Relaxed structures: Fm-3m YP(100) on Fm-3m TiC(100)

5 cells of YP(100) on 9 of TiC(100), with [031] along [011]; the film is strained by +2.4% and +2.4% in the plane and −0.4% along its normal. The learned potential PET-MAD placed the film on the substrate, for up to three pairs of terminations. DFT then relaxed up to 6 Å on each side of the interface, with the rest of the substrate held and the rest of the film rigid, and the same atoms of each slab alone.

The interface (54 C, 25 P, 54 Ti and 25 Y atoms), relaxed in r2SCAN+rVV10:
158
Lattice="9.1767 0 0 0 9.1767 0 0 0 38.4" pbc="T T F"
C -0.001 0 6.841
C 3.058 0 6.841
C 6.117 0 6.841
C -0.001 3.059 6.841
C 3.058 3.059 6.841
C 6.117 3.059 6.841
C -0.001 6.118 6.841
C 3.058 6.118 6.841
C 6.117 6.118 6.841
Ti 1.528 1.53 6.942
Ti 4.587 1.53 6.942
Ti 7.646 1.53 6.942
Ti 1.528 4.589 6.942
Ti 4.587 4.589 6.942
Ti 7.646 4.589 6.942
Ti 1.528 7.648 6.942
Ti 4.587 7.648 6.942
Ti 7.646 7.648 6.942
Ti 3.058 0.002 9.031
Ti 6.117 0.002 9.031
Ti 9.176 0.002 9.031
C 1.528 1.529 9.014
C 4.587 1.529 9.014
C 7.645 1.529 9.014
Ti 3.058 3.061 9.031
Ti 6.117 3.061 9.031
Ti 9.176 3.061 9.031
C 1.528 4.588 9.014
C 4.587 4.588 9.014
C 7.645 4.588 9.014
Ti 3.058 6.12 9.031
Ti 6.117 6.12 9.031
Ti 9.176 6.12 9.031
C 1.528 7.647 9.014
C 4.587 7.647 9.014
C 7.645 7.647 9.014
C 0 -0.001 11.168
C 3.058 -0.001 11.168
C 6.117 -0.001 11.168
Ti 1.528 1.532 11.175
Ti 4.587 1.532 11.175
Ti 7.646 1.532 11.175
C 0 3.058 11.168
C 3.058 3.058 11.168
C 6.117 3.058 11.168
Ti 1.528 4.591 11.175
Ti 4.587 4.591 11.175
Ti 7.646 4.591 11.175
C 0 6.117 11.168
C 3.058 6.117 11.168
C 6.117 6.117 11.168
Ti 1.528 7.65 11.175
Ti 4.587 7.65 11.175
Ti 7.646 7.65 11.175
Ti -0.001 0.001 13.303
Ti 3.064 0 13.328
Ti 6.111 0.001 13.328
C 1.532 1.532 13.338
C 4.583 1.532 13.346
C 7.645 1.534 13.338
Ti 0 3.066 13.328
Ti 3.062 3.063 13.327
Ti 6.114 3.063 13.327
C 1.531 4.594 13.346
C 4.588 4.589 13.349
C 7.645 4.585 13.345
Ti 3.061 6.115 13.327
Ti 6.114 6.115 13.327
Ti 9.175 6.113 13.328
C 1.53 7.645 13.338
C 4.592 7.646 13.345
C 7.643 7.646 13.338
C -0.001 0 15.442
Ti 1.539 1.536 15.448
Ti 7.64 1.54 15.448
Ti 1.535 7.638 15.448
Ti 7.637 7.641 15.448
C 6.107 0.011 15.514
Ti 4.58 1.507 15.492
C 6.114 3.05 15.517
C 0.01 3.069 15.514
C 3.049 3.063 15.517
Ti 1.506 4.597 15.492
Ti 4.588 4.589 15.491
Ti 7.67 4.581 15.492
C 3.062 6.128 15.517
C 6.127 6.115 15.517
C 9.166 6.108 15.514
Ti 4.596 7.671 15.492
C 3.068 9.167 15.514
Ti -0.001 0.001 17.405
Ti 6.111 3.033 17.558
Ti 3.032 3.065 17.559
C 4.588 4.589 17.633
Ti 3.065 6.145 17.558
Ti 6.144 6.112 17.558
Ti 6.158 0.039 17.654
C 1.526 1.485 17.669
C 7.691 1.528 17.67
Ti 0.038 3.018 17.653
Ti 9.137 6.159 17.655
C 1.484 7.651 17.669
C 7.649 7.692 17.67
Ti 3.018 9.138 17.654
C 4.519 1.552 17.759
C 7.625 4.52 17.757
C 1.552 4.658 17.759
C 4.657 7.625 17.757
P 4.591 4.586 19.488
Y 3.786 1.696 20.306
Y 7.48 3.777 20.307
Y 1.702 5.39 20.307
Y 5.4 7.474 20.307
P 6.432 0.854 20.372
P 0.86 2.745 20.371
P 8.322 6.424 20.372
P 2.753 8.315 20.371
Y 0.005 9.171 20.352
Y 6.429 0.929 23.128
P 3.694 1.881 23.122
Y 0.937 2.747 23.128
P 7.295 3.687 23.122
P 1.889 5.482 23.122
Y 8.247 6.421 23.128
P 5.489 7.288 23.122
Y 2.755 8.24 23.128
P 0.004 9.173 23.131
Y 4.592 4.584 23.244
P 6.427 0.914 25.947
Y 3.674 1.831 25.947
P 0.921 2.749 25.947
Y 7.345 3.667 25.947
P 4.592 4.584 25.947
Y 1.839 5.502 25.947
P 8.263 6.42 25.947
Y 5.51 7.338 25.947
P 2.757 8.255 25.947
Y 0.004 9.173 25.947
Y 6.43 0.914 28.783
P 3.673 1.831 28.752
Y 0.924 2.749 28.783
P 7.344 3.667 28.752
Y 4.594 4.584 28.783
P 1.838 5.502 28.752
Y 8.265 6.42 28.783
P 5.509 7.338 28.752
Y 2.759 8.255 28.783
P 0.003 9.173 28.752
Y 3.676 1.831 31.487
Y 7.347 3.666 31.487
Y 1.841 5.502 31.487
Y 5.512 7.337 31.487
Y 0.006 9.172 31.487
P 6.431 0.914 31.608
P 0.925 2.749 31.608
P 4.596 4.585 31.608
P 8.267 6.42 31.608
P 2.761 8.255 31.608

The strained slab of Fm-3m YP(100) alone (25 P and 25 Y atoms), relaxed in r2SCAN+rVV10:
50
Lattice="9.1767 0 0 0 9.1767 0 0 0 25.6" pbc="T T F"
P 6.43 0.914 7.139
P 0.924 2.749 7.139
P 4.595 4.584 7.139
P 8.265 6.42 7.139
P 2.759 8.255 7.139
Y 3.677 1.831 7.261
Y 7.347 3.667 7.261
Y 1.841 5.502 7.261
Y 5.512 7.338 7.261
Y 0.006 9.173 7.261
Y 6.429 0.914 9.974
P 3.676 1.832 9.992
Y 0.923 2.749 9.974
P 7.347 3.667 9.992
Y 4.594 4.584 9.974
P 1.841 5.502 9.992
Y 8.265 6.42 9.974
P 5.512 7.338 9.992
Y 2.759 8.255 9.974
P 0.006 9.173 9.992
P 6.429 0.914 12.801
Y 3.676 1.832 12.801
P 0.923 2.75 12.801
Y 7.346 3.667 12.801
P 4.593 4.585 12.801
Y 1.84 5.503 12.801
P 8.264 6.42 12.801
Y 5.511 7.338 12.801
P 2.758 8.256 12.801
Y 0.005 9.173 12.801
Y 6.431 0.914 15.636
P 3.675 1.832 15.606
Y 0.925 2.749 15.636
P 7.346 3.667 15.606
Y 4.596 4.585 15.636
P 1.839 5.503 15.606
Y 8.267 6.42 15.636
P 5.51 7.338 15.606
Y 2.76 8.255 15.636
P 0.004 9.173 15.606
Y 3.678 1.831 18.34
Y 7.348 3.667 18.34
Y 1.842 5.502 18.34
Y 5.513 7.338 18.34
Y 0.007 9.173 18.34
P 6.433 0.915 18.461
P 0.927 2.75 18.461
P 4.597 4.585 18.461
P 8.268 6.42 18.461
P 2.762 8.256 18.461
